Relaxed point defects in CdZn4Se5 (I-4)

Each is one defect in a periodic cell, named by the atoms that it adds and removes. Nearby atoms may have rearranged, and its site needn't be the most stable one. Unless it was free, the lattice is the bulk crystal's, which may come from another functional.

One Se vacancy (Cd5Se24Zn20, charge +2), relaxed in r2SCAN+rVV10:
49
Lattice="0 9.0498 -5.7376 9.0498 0 -5.7376 -4.5249 -4.5249 -8.6064" pbc="T T T"
Zn 1.734 3.607 -17.21
Se 3.552 2.558 -15.902
Se -0.002 4.528 -15.775
Cd 4.154 4.721 -14.678
Zn 2.7 0.903 -14.319
Zn -0.896 2.762 -14.346
Se 4.516 -0.026 -12.957
Se 0.932 1.884 -13
Se 2.622 -3.601 -12.804
Se -2.648 3.551 -12.838
Se 2.636 5.509 -12.783
Zn 3.607 -1.794 -11.513
Cd -0.013 -0.047 -11.48
Zn -3.595 1.78 -11.495
Zn 1.776 3.606 -11.541
Zn -1.795 5.395 -11.532
Zn 3.637 7.336 -11.495
Zn 7.501 5.867 -11.178
Zn 5.187 1.342 -11.148
Se -3.554 -2.598 -10.174
Se 5.533 -2.574 -10.179
Se 3.518 2.647 -10.106
Se 0.029 4.582 -10.098
Se 5.445 6.404 -10.141
Se 1.916 -0.969 -9.941
Se -1.926 0.962 -9.917
Se 7.184 0.978 -9.941
Zn -0.483 2.573 -8.972
Cd -4.518 -4.47 -8.643
Zn 0.898 -2.746 -8.613
Zn -2.719 -0.946 -8.597
Zn 6.294 -0.877 -8.584
Zn 2.733 0.883 -8.575
Zn 8.127 2.777 -8.563
Cd 4.561 4.497 -8.558
Zn 0.971 6.298 -8.61
Se -0.954 -1.923 -7.277
Se -0.935 7.15 -7.322
Se 4.541 0.026 -7.177
Se 0.949 1.891 -7.226
Se 2.652 5.497 -7.08
Se 6.433 3.546 -7.031
Zn 1.815 3.66 -5.764
Cd -0.002 -0.061 -5.736
Zn 5.424 1.775 -5.7
Se 3.544 2.615 -4.413
Se 0.017 4.496 -4.308
Se 1.916 -0.961 -4.209
Zn 2.755 0.901 -2.877

One Se vacancy (Cd5Se24Zn20, charge -2), relaxed in r2SCAN+rVV10:
49
Lattice="0 9.0498 -5.7376 9.0498 0 -5.7376 -4.5249 -4.5249 -8.6064" pbc="T T T"
Zn 1.806 3.454 -17.304
Se 3.57 2.664 -15.802
Se 0.027 4.473 -15.831
Se 5.411 6.204 -15.659
Zn 2.773 0.848 -14.369
Zn -0.902 2.748 -14.347
Cd 4.97 3.855 -13.619
Se 0.963 1.887 -13.014
Se 4.463 -0.159 -12.865
Se 2.719 5.425 -12.894
Se 2.61 -3.624 -12.805
Se -2.628 3.565 -12.797
Zn 7.549 5.018 -12.107
Zn 5.187 2.008 -11.814
Zn 1.76 3.678 -11.494
Zn 3.69 7.201 -11.523
Zn -3.645 1.778 -11.394
Zn -1.854 5.473 -11.411
Zn 3.651 -1.931 -11.346
Cd -0.074 0.142 -11.322
Se 5.631 6.279 -10.353
Se -3.564 -2.571 -10.203
Se 6.997 1.086 -10.16
Se 3.466 2.595 -10.106
Se -0.005 4.576 -10.07
Se 1.869 -0.979 -9.91
Se -1.902 1.201 -9.731
Zn 6.265 -0.846 -8.782
Zn 8.119 2.75 -8.723
Cd 4.519 4.561 -8.715
Zn 0.89 6.383 -8.678
Cd -4.499 -4.485 -8.625
Zn 0.923 -2.81 -8.588
Zn -2.758 -0.817 -8.631
Zn 2.699 0.896 -8.548
Zn -1.051 3.336 -8.1
Se -0.962 7.296 -7.378
Se -0.989 -1.923 -7.289
Se 0.919 1.953 -7.251
Se 4.541 0.013 -7.186
Se 6.401 3.546 -7.128
Se 2.623 5.508 -7.124
Cd -0.045 0.023 -5.756
Zn 5.442 1.786 -5.734
Zn 1.815 3.63 -5.718
Se 1.952 -0.921 -4.284
Se 3.627 2.707 -4.347
Se 0.024 4.566 -4.336
Zn 2.776 0.92 -2.892

One Se vacancy (Cd5Se24Zn20, charge -1, atomic moments summing to 0.5 μB), relaxed in r2SCAN+rVV10:
49
Lattice="0 9.0498 -5.7376 9.0498 0 -5.7376 -4.5249 -4.5249 -8.6064" pbc="T T T"
Zn 1.846 3.5 -17.258
Se 0.041 4.476 -15.832
Se 3.621 2.692 -15.75
Se 5.402 6.219 -15.692
Zn 2.755 0.878 -14.363
Zn -0.897 2.754 -14.35
Cd 5.1 3.968 -13.658
Se 0.956 1.897 -13.002
Se 4.497 -0.118 -12.901
Se 2.792 5.388 -12.878
Se 2.615 -3.599 -12.806
Se -2.632 3.562 -12.813
Zn 7.364 5.113 -11.992
Zn 5.248 1.886 -11.676
Zn 1.753 3.677 -11.487
Zn 3.689 7.212 -11.514
Zn 3.646 -1.883 -11.37
Cd -0.067 0.111 -11.351
Zn -3.668 1.788 -11.432
Zn -1.857 5.469 -11.433
Se 5.632 6.309 -10.321
Se -3.564 -2.59 -10.201
Se 7.04 1.05 -10.113
Se 3.495 2.624 -10.118
Se -0.032 4.562 -10.05
Se 1.868 -0.982 -9.91
Se -1.914 1.175 -9.786
Zn 6.233 -0.871 -8.749
Zn -2.718 -0.844 -8.653
Zn 8.131 2.764 -8.699
Cd 4.536 4.579 -8.68
Zn 0.902 6.363 -8.676
Zn 0.98 -2.844 -8.582
Zn 2.672 0.909 -8.574
Zn -1.141 3.241 -8.199
Se -0.975 7.244 -7.38
Se -0.951 -1.945 -7.301
Se 0.85 1.987 -7.281
Se 4.509 0.029 -7.189
Se 6.414 3.558 -7.114
Se 2.622 5.508 -7.116
Cd -0.026 0.008 -5.781
Zn 5.432 1.79 -5.734
Zn 1.793 3.631 -5.736
Se 3.596 2.697 -4.367
Se -0.032 4.561 -4.387
Se 1.945 -0.935 -4.282
Zn 2.779 0.91 -2.896
Cd 0.008 0.015 -0.023

One Cd vacancy (Cd4Se25Zn20, charge -2), relaxed in r2SCAN+rVV10:
49
Lattice="0 9.0498 -5.7376 9.0498 0 -5.7376 -4.5249 -4.5249 -8.6064" pbc="T T T"
Zn 1.817 3.732 -17.295
Se 3.56 2.619 -15.905
Se 0.003 4.521 -15.81
Zn 2.748 0.9 -14.362
Cd 4.534 4.523 -14.385
Zn -0.996 2.816 -14.296
Se 2.824 -3.66 -12.959
Se 0.938 1.918 -13.028
Se -2.804 3.65 -12.959
Se 4.524 -0.014 -12.919
Se 6.437 3.581 -12.808
Se 2.626 5.484 -12.82
Zn -3.569 1.862 -11.557
Zn -1.827 5.325 -11.551
Zn 3.592 -1.881 -11.546
Cd -0.011 -0.001 -11.486
Zn 5.44 1.763 -11.491
Zn 1.755 3.628 -11.469
Zn 7.348 5.511 -11.54
Zn 3.638 7.282 -11.469
Se 5.506 6.425 -10.151
Se 5.506 -2.609 -10.15
Se 3.567 2.628 -10.144
Se -3.662 -2.808 -10.006
Se 1.908 -0.983 -9.958
Se -1.92 0.953 -9.95
Se -0.015 4.543 -10.04
Se 7.144 0.968 -9.924
Zn -2.803 -0.993 -8.697
Zn 0.867 -2.76 -8.614
Zn 2.762 0.883 -8.612
Zn -0.901 2.746 -8.621
Cd 4.541 4.546 -8.599
Zn 6.403 -0.967 -8.543
Zn 8.25 2.721 -8.538
Zn 0.798 6.358 -8.539
Se -0.978 -1.896 -7.27
Se 0.963 1.891 -7.276
Se 4.544 -0.003 -7.179
Se 6.421 3.544 -7.067
Se 2.62 5.495 -7.086
Se -0.866 7.33 -7.122
Cd -0.008 -0.015 -5.715
Zn 5.527 1.718 -5.651
Zn 1.785 3.637 -5.736
Se 3.574 2.602 -4.408
Se 0.009 4.515 -4.296
Se 1.913 -0.963 -4.189
Zn 2.658 0.967 -2.798

One Zn vacancy (Cd5Se25Zn19, charge -2), relaxed in r2SCAN+rVV10:
49
Lattice="0 9.0498 -5.7376 9.0498 0 -5.7376 -4.5249 -4.5249 -8.6064" pbc="T T T"
Zn 1.784 3.639 -17.203
Se 3.557 2.599 -15.881
Se -0.014 4.529 -15.798
Cd 4.547 4.504 -14.369
Zn 2.804 0.871 -14.27
Zn -0.911 2.78 -14.332
Se 4.602 -0.042 -12.978
Se 0.945 1.891 -13.007
Se 2.647 -3.56 -12.809
Se 6.429 3.543 -12.802
Se -2.645 3.572 -12.805
Se 2.645 5.474 -12.814
Zn 3.626 -1.667 -11.519
Zn 5.363 1.699 -11.524
Zn 1.759 3.623 -11.473
Zn 7.281 5.415 -11.488
Zn -1.713 5.491 -11.543
Zn 3.628 7.279 -11.477
Cd -0.097 0.055 -11.39
Zn -3.526 1.757 -11.413
Se 5.478 -2.632 -10.167
Se -3.496 -2.498 -10.095
Se 3.553 2.629 -10.128
Se 5.49 6.427 -10.142
Se 7.141 0.961 -9.962
Se -0.005 4.532 -10.038
Se 1.876 -0.986 -9.93
Se -1.973 0.867 -9.827
Cd -4.47 -4.417 -8.684
Zn -0.937 2.694 -8.689
Zn 6.304 -0.913 -8.643
Zn 2.713 0.89 -8.609
Zn 8.231 2.678 -8.584
Cd 4.542 4.518 -8.591
Zn 0.902 6.307 -8.611
Zn 0.826 -2.741 -8.525
Se -1.077 -1.88 -7.375
Se 0.939 1.903 -7.264
Se -0.957 7.166 -7.262
Se 4.53 0.003 -7.182
Se 6.448 3.556 -7.079
Se 2.625 5.488 -7.069
Cd -0.064 -0.1 -5.817
Zn 5.445 1.786 -5.728
Zn 1.761 3.619 -5.719
Se 3.576 2.633 -4.4
Se -0.004 4.537 -4.291
Se 1.889 -0.961 -4.225
Zn 2.651 0.931 -2.848

One Zn vacancy (Cd5Se25Zn19, charge -1, atomic moments summing to 0.7 μB), relaxed in r2SCAN+rVV10:
49
Lattice="0 9.0498 -5.7376 9.0498 0 -5.7376 -4.5249 -4.5249 -8.6064" pbc="T T T"
Zn 1.778 3.636 -17.213
Se 3.561 2.604 -15.882
Se 5.478 6.413 -15.889
Se -0.021 4.53 -15.797
Cd 4.53 4.507 -14.358
Zn 2.804 0.867 -14.305
Zn -0.904 2.767 -14.34
Se 0.959 1.878 -13.011
Se 4.587 -0.033 -12.944
Se 2.647 -3.569 -12.81
Se -2.637 3.556 -12.808
Se 6.428 3.552 -12.808
Se 2.618 5.488 -12.816
Zn 3.631 -1.705 -11.51
Zn 5.397 1.719 -11.512
Zn 1.756 3.621 -11.485
Zn 7.285 5.416 -11.483
Zn -1.745 5.479 -11.546
Zn 3.625 7.283 -11.478
Cd -0.116 0.064 -11.397
Zn -3.537 1.744 -11.424
Se -3.48 -2.489 -10.053
Se 3.555 2.626 -10.145
Se -0.012 4.534 -10.054
Se 5.486 6.426 -10.144
Se 1.874 -0.965 -9.949
Se 7.152 0.961 -9.95
Se -1.986 0.867 -9.809
Cd -4.472 -4.429 -8.686
Zn -0.933 2.698 -8.689
Zn 0.846 -2.729 -8.577
Zn 6.304 -0.91 -8.634
Zn 2.724 0.896 -8.613
Zn 8.244 2.666 -8.566
Cd 4.544 4.514 -8.596
Zn 0.899 6.304 -8.612
Se -1.055 -1.876 -7.36
Se 0.942 1.91 -7.272
Se -0.957 7.16 -7.26
Se 4.528 0.005 -7.179
Se 6.452 3.548 -7.08
Se 2.626 5.484 -7.075
Cd -0.051 -0.075 -5.804
Zn 5.444 1.786 -5.727
Zn 1.76 3.622 -5.72
Se 3.575 2.636 -4.398
Se -0.006 4.522 -4.281
Se 1.887 -0.958 -4.219
Zn 2.638 0.943 -2.855

One interstitial Se atom (Cd5Se26Zn20, charge -2), loosely relaxed in r2SCAN+rVV10:
51
Lattice="0 9.0498 -5.7376 9.0498 0 -5.7376 -4.5249 -4.5249 -8.6064" pbc="T T T"
Zn 1.736 3.563 -17.228
Se 3.589 2.665 -15.895
Se 0.021 4.551 -15.767
Cd 4.525 4.681 -14.468
Zn 2.712 0.925 -14.43
Zn -0.951 2.804 -14.359
Se 0.956 1.984 -13.063
Se 4.436 -0.026 -12.996
Se 2.624 -3.649 -12.855
Se 6.297 3.579 -12.931
Se -2.651 3.597 -12.803
Se 2.69 5.553 -12.834
Se 7.694 6.642 -12.443
Zn 5.11 1.903 -11.68
Zn 4.147 7.254 -11.676
Zn 3.556 -1.805 -11.562
Cd 0.032 0.089 -11.502
Zn -3.585 1.798 -11.457
Zn 1.688 3.767 -11.508
Zn -1.796 5.494 -11.508
Zn 7.243 4.895 -11.009
Se 6.984 1.452 -10.331
Se 5.48 -2.476 -10.245
Se 3.376 2.656 -10.178
Se -3.491 -2.684 -10.015
Se 1.894 -0.958 -9.964
Se -0.092 4.538 -10.031
Se -1.864 0.967 -9.922
Se 5.489 6.182 -9.931
Zn 6.466 -0.565 -9.01
Zn 0.918 -2.737 -8.594
Zn -2.714 -0.898 -8.597
Zn 2.76 0.885 -8.601
Zn -0.925 2.754 -8.568
Zn 8.159 2.578 -8.501
Cd 4.293 4.429 -8.477
Zn 0.439 6.213 -8.307
Se 4.74 0.058 -7.398
Se 0.99 1.936 -7.271
Se -0.898 -1.83 -7.245
Se 6.377 3.553 -7.077
Se 2.457 5.564 -7.033
Cd -0.104 8.767 -5.901
Cd 0.261 -0.027 -5.651
Zn 5.437 1.74 -5.744
Zn 1.819 3.629 -5.705
Se 2.535 -0.942 -4.497
Se 3.641 2.683 -4.396
Se 0.179 4.357 -4.064
Se -0.225 -0.661 -3.185
Zn 2.775 0.868 -2.961

One interstitial Se atom (Cd5Se26Zn20, charge -1, atomic moments summing to 0.7 μB), loosely relaxed in r2SCAN+rVV10:
51
Lattice="0 9.0498 -5.7376 9.0498 0 -5.7376 -4.5249 -4.5249 -8.6064" pbc="T T T"
Zn 1.747 3.609 -17.215
Se 3.56 2.636 -15.882
Se -0.018 4.546 -15.791
Zn 2.719 0.904 -14.375
Zn -0.959 2.788 -14.372
Cd 4.512 4.596 -14.397
Se 0.963 2.008 -13.075
Se 4.452 -0.035 -12.937
Se 2.635 -3.615 -12.822
Se 6.328 3.531 -12.842
Se -2.66 3.57 -12.82
Se 2.629 5.516 -12.808
Se 7.757 6.806 -12.606
Zn 5.204 1.826 -11.565
Zn 3.936 7.22 -11.646
Zn 3.577 -1.797 -11.481
Zn -3.627 1.786 -11.472
Zn 1.713 3.696 -11.474
Zn -1.834 5.465 -11.5
Cd 0.086 0.202 -11.411
Zn 7.109 5.091 -11.12
Se 5.491 -2.549 -10.164
Se -3.566 -2.666 -10.111
Se 6.987 1.206 -10.113
Se 3.421 2.613 -10.142
Se -0.121 4.457 -10.072
Se 1.904 -0.955 -9.904
Se -1.937 0.943 -9.921
Se 5.38 6.296 -9.95
Zn 6.717 -0.877 -8.776
Zn 0.891 -2.747 -8.603
Zn -2.804 -0.928 -8.625
Zn -0.96 2.724 -8.601
Zn 8.117 2.687 -8.55
Zn 2.833 0.846 -8.521
Cd 4.387 4.384 -8.49
Zn 0.555 5.98 -8.307
Se 4.807 -0.011 -7.353
Se -0.988 -1.899 -7.307
Se 0.976 1.982 -7.339
Se 6.396 3.538 -7.036
Se 2.539 5.488 -7.028
Cd -0.11 0.095 -5.852
Cd -0.062 8.879 -5.862
Zn 5.393 1.719 -5.71
Zn 1.801 3.593 -5.682
Se 2.504 -0.277 -4.891
Se 3.698 2.858 -4.351
Se 0.05 4.436 -4.187
Se 0.269 -0.917 -3.401
Zn 2.832 1.045 -2.913

One interstitial Cd atom (Cd6Se25Zn20, charge +2), relaxed in r2SCAN+rVV10:
51
Lattice="0 9.0498 -5.7376 9.0498 0 -5.7376 -4.5249 -4.5249 -8.6064" pbc="T T T"
Cd 4.519 4.497 -19.88
Zn 1.781 3.619 -17.21
Se 3.548 2.603 -15.892
Se 5.466 6.395 -15.931
Se 0.016 4.489 -15.774
Zn 2.726 0.896 -14.373
Cd 4.495 4.514 -14.383
Zn -0.882 2.746 -14.334
Se 0.963 1.88 -13.026
Se 4.476 -0.031 -12.926
Se 6.42 3.56 -12.856
Se 2.575 -3.551 -12.794
Se -2.59 3.512 -12.778
Se 2.6 5.449 -12.843
Zn 5.262 1.842 -11.636
Zn 3.751 7.173 -11.647
Zn 3.588 -1.775 -11.461
Cd 0.005 -0.011 -11.497
Zn 1.76 3.595 -11.503
Zn -1.779 5.401 -11.48
Zn -3.638 1.768 -11.444
Zn 7.192 5.265 -11.333
Se 3.547 2.627 -10.154
Se -3.517 -2.595 -10.099
Se -0.013 4.487 -10.075
Se 5.466 6.422 -10.13
Se -1.897 0.94 -9.958
Se 7.093 0.998 -10.033
Se 1.879 -0.974 -9.942
Zn 6.156 -0.943 -8.665
Zn 2.735 0.889 -8.654
Zn 0.905 -2.767 -8.643
Zn -0.908 2.73 -8.645
Zn 8.115 2.859 -8.594
Cd 4.492 4.514 -8.611
Zn 0.925 6.132 -8.594
Zn -2.7 -0.777 -8.491
Se -0.977 -1.966 -7.305
Se 0.978 1.936 -7.327
Se 4.503 0.017 -7.197
Se -1.031 7.065 -7.226
Se 6.394 3.556 -7.078
Se 2.636 5.482 -7.046
Cd 0.029 -0.017 -5.953
Zn 5.422 1.769 -5.754
Zn 1.777 3.612 -5.756
Se 3.564 2.627 -4.439
Se 1.962 -1.044 -4.262
Se 0.034 4.519 -4.304
Cd -0.011 -0.029 -2.879
Zn 2.898 0.915 -2.902

One interstitial Zn atom (Cd5Se25Zn21, charge +2), relaxed in r2SCAN+rVV10:
51
Lattice="0 9.0498 -5.7376 9.0498 0 -5.7376 -4.5249 -4.5249 -8.6064" pbc="T T T"
Zn 1.819 3.63 -17.213
Se 3.581 2.616 -15.878
Se 5.511 6.424 -15.871
Se 0.037 4.516 -15.788
Cd 4.516 4.519 -14.364
Zn 2.801 0.911 -14.348
Zn -0.81 2.856 -14.274
Se 0.973 1.839 -13.019
Se 4.533 0.003 -12.88
Se 2.66 -3.56 -12.784
Se -2.61 3.522 -12.811
Se 6.404 3.6 -12.773
Se 2.643 5.493 -12.806
Zn 1.783 3.602 -11.602
Zn -1.875 5.468 -11.587
Zn 3.648 -1.777 -11.46
Zn 5.561 1.717 -11.542
Zn 7.31 5.441 -11.452
Zn 3.638 7.27 -11.475
Cd 0.003 -0.03 -11.447
Zn -3.612 1.759 -11.444
Se 5.519 6.468 -10.166
Se -3.534 -2.631 -10.122
Se 3.568 2.627 -10.099
Se 0.004 4.504 -10.033
Se 1.912 -0.996 -9.941
Se -1.898 0.932 -9.933
Se 7.152 0.991 -9.89
Cd -4.518 -4.514 -8.595
Zn 0.927 -2.769 -8.607
Zn -2.769 -0.903 -8.589
Zn 6.305 -0.905 -8.6
Zn 2.806 0.765 -8.585
Zn -1.024 2.715 -8.582
Zn 8.193 2.768 -8.556
Zn 1.882 3.652 -8.635
Cd 4.763 4.585 -8.589
Zn 0.872 6.412 -8.586
Se -0.939 -1.895 -7.293
Se -0.966 7.16 -7.252
Se 0.947 1.857 -7.245
Se 4.564 -0.018 -7.142
Se 2.642 5.443 -7.08
Se 6.481 3.526 -6.999
Zn 5.456 1.74 -5.696
Cd -0.066 -0.14 -5.597
Zn 1.782 3.596 -5.603
Se 3.595 2.6 -4.384
Se 0.002 4.524 -4.275
Se 1.95 -0.953 -4.183
Zn 2.776 0.917 -2.834

Cd in place of one Se atom (Cd6Se24Zn20, charge +2), relaxed in r2SCAN+rVV10:
50
Lattice="0 9.0498 -5.7376 9.0498 0 -5.7376 -4.5249 -4.5249 -8.6064" pbc="T T T"
Zn 1.751 3.62 -17.187
Se 3.567 2.581 -15.882
Se -0.011 4.522 -15.782
Cd 4.37 4.607 -14.5
Zn 2.707 0.901 -14.331
Zn -0.895 2.76 -14.347
Se 0.941 1.889 -13.009
Se 4.502 -0.058 -12.947
Se 2.617 -3.601 -12.803
Se -2.643 3.562 -12.845
Se 2.652 5.5 -12.804
Cd 6.546 3.488 -12.713
Zn 3.602 -1.829 -11.473
Cd 0.005 -0.045 -11.503
Zn -3.612 1.806 -11.505
Zn 1.78 3.615 -11.545
Zn -1.792 5.406 -11.53
Zn 3.627 7.323 -11.492
Zn 5.187 1.41 -11.213
Zn 7.449 5.836 -11.246
Se -3.56 -2.589 -10.185
Se 5.526 -2.607 -10.156
Se 3.502 2.643 -10.099
Se 0.03 4.585 -10.101
Se 5.444 6.42 -10.124
Se -1.925 0.947 -9.96
Se 7.17 0.994 -9.964
Se 1.905 -0.971 -9.944
Zn -0.557 2.597 -8.962
Cd -4.515 -4.454 -8.633
Zn 0.91 -2.764 -8.633
Zn -2.722 -0.938 -8.605
Zn 6.274 -0.868 -8.607
Zn 2.725 0.868 -8.583
Zn 8.123 2.789 -8.578
Cd 4.548 4.503 -8.558
Zn 0.954 6.311 -8.61
Se -0.947 -1.928 -7.295
Se -0.944 7.193 -7.333
Se 4.531 0.025 -7.175
Se 0.932 1.901 -7.245
Se 2.638 5.503 -7.082
Se 6.426 3.546 -7.037
Zn 1.808 3.66 -5.768
Cd -0.005 -0.062 -5.749
Zn 5.421 1.773 -5.702
Se 3.536 2.616 -4.419
Se 0.002 4.515 -4.328
Se 1.906 -0.959 -4.215
Zn 2.751 0.899 -2.881

Cd in place of one Se atom (Cd6Se24Zn20, charge +4), relaxed in r2SCAN+rVV10:
50
Lattice="0 9.0498 -5.7376 9.0498 0 -5.7376 -4.5249 -4.5249 -8.6064" pbc="T T T"
Zn 1.758 3.582 -17.331
Se 3.61 2.732 -15.965
Se 0.016 4.48 -15.844
Zn 2.32 1.163 -14.825
Zn -1.132 2.813 -14.541
Cd -4.475 4.471 -14.327
Cd 4.593 4.554 -14.347
Se 0.91 1.957 -13.023
Se 2.625 -3.591 -12.875
Se 6.511 3.624 -12.877
Se 2.696 5.538 -12.874
Se -2.599 3.509 -12.788
Cd 2.79 0.675 -11.711
Cd -0.299 -0.01 -11.499
Zn -3.649 1.707 -11.534
Zn 1.786 3.821 -11.496
Zn -1.772 5.367 -11.493
Zn 7.354 5.491 -11.528
Zn 3.638 7.294 -11.456
Zn 3.433 -2.362 -11.062
Zn 5.797 2.284 -11.112
Se -3.55 -2.694 -10.154
Se 5.508 6.372 -10.212
Se 5.565 -2.57 -10.147
Se 3.603 2.635 -10.146
Se 0.002 4.515 -10.064
Se 1.823 -0.962 -9.898
Se 7.243 0.925 -9.892
Se -2.005 1.021 -9.853
Zn -2.332 -1.119 -8.925
Zn 0.9 6.284 -8.652
Zn -0.806 2.754 -8.614
Zn 8.242 2.759 -8.623
Zn 0.792 -2.973 -8.487
Zn 6.32 -0.88 -8.537
Cd 4.621 4.645 -8.515
Zn 2.813 0.885 -8.45
Se 0.996 1.905 -7.289
Se -0.906 7.173 -7.308
Se -0.935 -1.906 -7.207
Se 4.58 -0.002 -7.126
Se 6.501 3.519 -7.051
Se 2.602 5.422 -7.12
Cd 0.082 0.032 -5.741
Zn 5.391 1.803 -5.707
Zn 1.759 3.611 -5.735
Se 3.529 2.591 -4.419
Se -0.003 4.505 -4.335
Se 1.917 -1.007 -4.22
Zn 2.734 0.844 -2.916

Cd in place of one Se atom (Cd6Se24Zn20, charge -2), loosely relaxed in r2SCAN+rVV10:
50
Lattice="0 9.0498 -5.7376 9.0498 0 -5.7376 -4.5249 -4.5249 -8.6064" pbc="T T T"
Zn 1.836 3.605 -17.056
Se 3.669 2.734 -15.726
Se -0.005 4.547 -15.706
Se 5.462 6.258 -15.698
Zn 2.777 0.881 -14.429
Zn -0.899 2.739 -14.318
Cd 4.92 4.385 -13.509
Se 4.419 -0.247 -12.952
Se 0.988 1.88 -13.024
Se 2.618 -3.62 -12.758
Se -2.612 3.533 -12.762
Se 2.576 5.528 -12.752
Cd 7.129 3.183 -12.27
Zn 4.798 2.04 -12.225
Zn 6.782 5.73 -12.013
Cd 0.053 -0.036 -11.487
Zn 1.75 3.638 -11.454
Zn -3.706 1.732 -11.443
Zn -1.819 5.416 -11.393
Zn 3.624 7.287 -11.411
Zn 3.661 -1.934 -11.342
Se -3.527 -2.594 -10.177
Se 7.018 1.107 -10.084
Se 3.506 2.546 -10.143
Se -1.856 0.929 -9.982
Se 0 4.499 -10.009
Se 5.487 6.518 -10.029
Se 1.912 -1.012 -9.897
Zn 6.398 -0.864 -8.772
Zn 8.182 2.735 -8.679
Cd 4.525 4.476 -8.705
Zn -2.735 -0.884 -8.619
Zn 2.96 0.77 -8.582
Zn -0.692 2.598 -8.591
Zn 0.941 6.278 -8.598
Cd -4.459 -4.429 -8.54
Zn 0.854 -2.724 -8.51
Se -0.831 7.378 -7.355
Se 1.243 1.784 -7.271
Se -1.021 -1.888 -7.19
Se 4.703 -0.085 -7.146
Se 6.42 3.536 -7.124
Se 2.672 5.465 -7.077
Cd -0.052 0.097 -5.717
Zn 5.477 1.766 -5.736
Zn 1.758 3.624 -5.713
Se 3.601 2.597 -4.41
Se -0.062 4.558 -4.374
Se 1.873 -0.936 -4.194
Zn 2.784 0.883 -2.86

Cd in place of one Se atom (Cd6Se24Zn20, charge -4), relaxed in r2SCAN+rVV10:
50
Lattice="0 9.0498 -5.7376 9.0498 0 -5.7376 -4.5249 -4.5249 -8.6064" pbc="T T T"
Zn 1.787 3.643 -17.116
Se 3.584 2.685 -15.831
Se 5.459 6.345 -15.792
Se -0.02 4.566 -15.704
Zn 2.778 0.88 -14.447
Zn -0.916 2.755 -14.301
Cd -4.468 4.508 -14.301
Cd 5.168 4.098 -13.845
Se 4.462 -0.085 -12.961
Se 0.997 1.884 -13.045
Se 2.711 5.478 -12.946
Se 2.652 -3.586 -12.776
Se -2.582 3.568 -12.712
Zn 5.094 2.171 -11.984
Zn 6.446 5.441 -11.981
Zn 1.87 3.683 -11.564
Cd 0.084 -0.037 -11.487
Zn 3.554 7.203 -11.455
Zn 3.718 -1.802 -11.426
Zn -3.614 1.709 -11.375
Zn -1.77 5.526 -11.407
Se 0.131 4.609 -10.154
Se -3.516 -2.635 -10.117
Se 3.491 2.55 -10.109
Se -1.778 0.913 -9.968
Se 5.385 6.516 -9.998
Se 1.951 -0.985 -9.913
Se 7.061 0.91 -9.865
Zn -1.566 3.213 -8.935
Zn 8.205 2.685 -8.656
Cd 4.496 4.46 -8.659
Zn 6.456 -1.018 -8.588
Zn -2.755 -0.847 -8.623
Zn 0.895 6.302 -8.566
Zn 0.896 -2.709 -8.51
Zn 2.856 0.831 -8.496
Se 1.077 1.894 -7.299
Se -0.987 -1.82 -7.242
Se 4.637 -0.12 -7.125
Se 6.425 3.511 -7.115
Se -0.887 7.103 -7.135
Se 2.65 5.469 -7.035
Cd -1.569 3.091 -6.369
Zn 5.488 1.708 -5.762
Cd -0.061 0.159 -5.715
Zn 1.762 3.573 -5.681
Se 3.645 2.58 -4.415
Se 1.848 -0.937 -4.194
Se 0.05 4.527 -4.239
Zn 2.774 0.891 -2.871

Cd in place of one Se atom (Cd6Se24Zn20, charge +3, atomic moments summing to 0.5 μB), relaxed in r2SCAN+rVV10:
50
Lattice="0 9.0498 -5.7376 9.0498 0 -5.7376 -4.5249 -4.5249 -8.6064" pbc="T T T"
Zn 1.725 3.599 -17.26
Se 3.583 2.699 -15.934
Se 0.001 4.508 -15.794
Zn 2.399 1.072 -14.719
Zn -0.995 2.765 -14.437
Cd -4.488 4.474 -14.329
Cd 4.537 4.56 -14.344
Se 0.93 1.924 -12.986
Se 2.61 -3.607 -12.858
Se 6.476 3.623 -12.867
Se -2.604 3.516 -12.796
Se 2.65 5.525 -12.841
Cd 3.27 0.535 -12.026
Cd -0.17 0.009 -11.48
Zn -3.654 1.731 -11.517
Zn 1.743 3.752 -11.502
Zn -1.783 5.368 -11.481
Zn 7.316 5.484 -11.5
Zn 3.628 7.284 -11.456
Zn 3.451 -2.209 -11.169
Zn 5.701 2.237 -11.146
Se -3.568 -2.685 -10.159
Se 3.524 2.61 -10.151
Se 5.49 6.394 -10.173
Se 5.531 -2.581 -10.148
Se -0.006 4.531 -10.042
Se 1.829 -0.916 -9.915
Se 7.203 0.935 -9.904
Se -1.98 1.011 -9.881
Zn -2.343 -1.11 -8.921
Zn 0.85 -2.834 -8.558
Zn 6.296 -0.885 -8.55
Zn -0.825 2.754 -8.607
Zn 8.215 2.764 -8.631
Cd 4.554 4.585 -8.568
Zn 0.903 6.301 -8.622
Zn 2.784 0.889 -8.491
Se 0.985 1.916 -7.271
Se -0.939 7.167 -7.297
Se -0.943 -1.91 -7.207
Se 4.549 -0.002 -7.134
Se 6.45 3.502 -7.085
Se 2.614 5.454 -7.096
Cd 0.056 0.032 -5.737
Zn 5.382 1.79 -5.7
Zn 1.775 3.628 -5.729
Se 3.537 2.615 -4.392
Se -0.007 4.517 -4.33
Se 1.907 -0.99 -4.21
Zn 2.748 0.855 -2.898
